Relaxed point defects in SnGeSe2 (Pmc21)

Each is one defect in a periodic cell, named by the atoms that it adds and removes. Nearby atoms may have rearranged, and its site needn't be the most stable one. Unless it was free, the lattice is the bulk crystal's, which may come from another functional.

One Se vacancy (Ge16Se31Sn16), relaxed in r2SCAN+rVV10:
63
Lattice="7.9017 9.1607 0 7.9017 -9.1607 0 -23.7052 0 -11.1866" pbc="T T T"
Sn -15.799 -3.966 -11.151
Sn -11.857 -3.966 -11.151
Sn -19.746 -3.939 -11.154
Sn -15.812 5.222 -11.154
Sn -15.782 -8.521 -11.126
Sn -19.776 0.64 -11.126
Sn -15.809 0.629 -11.147
Sn -11.847 0.629 -11.147
Ge -9.905 -7.459 -8.478
Ge -9.902 -2.879 -8.466
Ge -5.926 -2.919 -8.496
Ge -13.828 -2.814 -8.503
Ge -13.828 1.718 -8.478
Ge -9.849 1.702 -8.478
Ge -9.852 6.281 -8.466
Se -11.956 -5.915 -8.259
Se -7.923 -5.79 -8.283
Se -15.828 -1.175 -8.289
Se -11.828 -1.175 -8.289
Se -7.893 -1.243 -8.31
Se -3.96 -1.243 -8.31
Ge -5.926 1.464 -8.258
Se -7.798 3.246 -8.259
Se -11.831 3.371 -8.283
Se -5.926 -3.38 -6.01
Se -1.966 -3.353 -5.988
Se -9.778 1.215 -6.006
Se -2.075 1.215 -6.006
Se 1.975 1.209 -6.004
Se -1.985 5.808 -5.988
Se -5.926 5.857 -6.027
Sn -7.569 -0.385 -5.7
Sn -4.284 -0.385 -5.7
Sn -3.942 -5.225 -5.55
Sn -0.009 3.936 -5.55
Sn -7.875 3.968 -5.562
Sn -3.977 3.968 -5.562
Sn -0.054 -0.626 -5.531
Sn -3.897 8.534 -5.531
Ge 1.975 -6.261 -2.857
Ge -1.987 -1.701 -2.91
Ge 1.975 -1.72 -2.914
Ge 5.938 -1.701 -2.91
Ge -1.981 2.861 -2.904
Ge 1.975 2.867 -2.929
Ge 5.931 2.861 -2.904
Ge 1.975 7.457 -2.856
Se -0.001 -3.38 -2.716
Se 3.952 -3.38 -2.716
Se -3.98 1.21 -2.717
Se -0.004 1.21 -2.704
Se 3.955 1.21 -2.704
Se 7.931 1.21 -2.717
Se -0.001 5.792 -2.69
Se 3.952 5.792 -2.69
Se 5.924 -5.812 -0.423
Se 1.975 -1.231 -0.44
Se 5.919 -1.219 -0.424
Se 9.877 -1.235 -0.375
Se 13.836 -1.219 -0.424
Se 1.975 3.346 -0.447
Se 5.929 3.349 -0.423
Se 9.877 3.37 -0.373
